Relaxed surfaces of Ca2ZrO4 (Pbam)

Miller indices refer to the conventional cell with roughly a = 5.7 Å, b = 9.9 Å, c = 3.3 Å. A slab's termination, or an adsorbate's site, needn't be the most stable one. Unless it was free, the lattice is the bulk crystal's, which may come from another functional.

A (111) slab (24 Ca, 48 O and 12 Zr atoms), relaxed in r2SCAN with the first 28 atoms held:
84
Lattice="6.5912 0 0 1.6397 10.2549 0 0 0 30.5319" pbc="T T F"
O 4.28 0.625 12.984
O 6.924 2.156 13.037
Ca 5.457 5.83 13.221
O 4.448 8.113 13.277
Ca 2.002 0.597 13.586
O 3.18 5.532 13.745
Zr 4.968 2.356 13.897
Zr 2.492 7.484 13.897
O 1.804 9.436 14.05
Ca 1.342 4.116 14.208
O 7.127 6.855 14.518
Ca 6.118 9.138 14.574
O 3.011 2.557 14.758
O 5.656 4.088 14.81
O 4.28 10.088 15.722
O 5.284 1.364 15.774
Ca 3.818 5.038 15.958
O 2.808 7.321 16.014
Ca 2.002 10.06 16.323
O 1.54 4.741 16.482
Zr 3.328 1.565 16.635
Zr 7.443 6.692 16.635
O 6.756 8.644 16.787
Ca 6.293 3.324 16.946
O 5.487 6.063 17.255
Ca 4.478 8.346 17.311
O 1.372 1.766 17.495
O 4.016 3.296 17.547
O 0.852 2.392 7.583
O 3.721 3.842 7.817
Ca 2.001 7.596 7.844
Ca 5.246 2.217 8.045
O 7.733 9.632 7.974
O 6.402 7.184 8.196
Zr 1.86 3.777 8.526
O 3.493 0.744 8.597
Ca 4.689 5.699 8.706
Zr 5.912 9.142 8.655
Ca 1.222 0.522 8.924
O 3.86 8.39 8.99
O 2.296 5.771 9.171
O 6.386 4.281 9.412
O 5.915 1.462 10.227
O 2.032 2.954 10.366
Ca 7.073 6.51 10.449
O 6.11 8.889 10.629
Ca 3.65 1.398 10.863
O 4.794 6.315 10.993
Zr 6.566 3.187 11.146
Zr 4.065 8.252 11.148
O 3.452 10.214 11.27
Ca 2.988 4.936 11.477
O 2.172 7.617 11.763
Ca 7.793 9.984 11.828
O 4.648 3.375 12.035
O 7.313 4.891 12.104
O 2.623 9.285 18.428
O 3.648 0.547 18.497
Ca 2.143 4.192 18.704
O 1.172 6.559 18.769
Ca 6.948 9.24 19.055
O 6.484 3.962 19.261
Zr 1.73 0.734 19.386
Zr 5.871 5.924 19.384
O 5.142 7.861 19.539
Ca 4.645 2.523 19.669
O 3.826 5.287 19.903
Ca 2.862 7.666 20.083
O 6.264 0.967 20.166
O 2.38 2.459 20.305
O 3.55 9.895 21.12
O 7.639 8.405 21.36
O 6.075 5.786 21.542
Ca 7.074 3.399 21.608
Ca 5.246 8.477 21.826
O 4.803 3.177 21.934
Zr 4.023 5.034 21.877
Zr 6.435 0.144 22.005
O 3.533 6.992 22.336
Ca 3.05 1.704 22.487
O 2.202 4.544 22.557
O 4.575 0.079 22.715
Ca 1.343 6.58 22.688
O 0.853 1.529 22.949
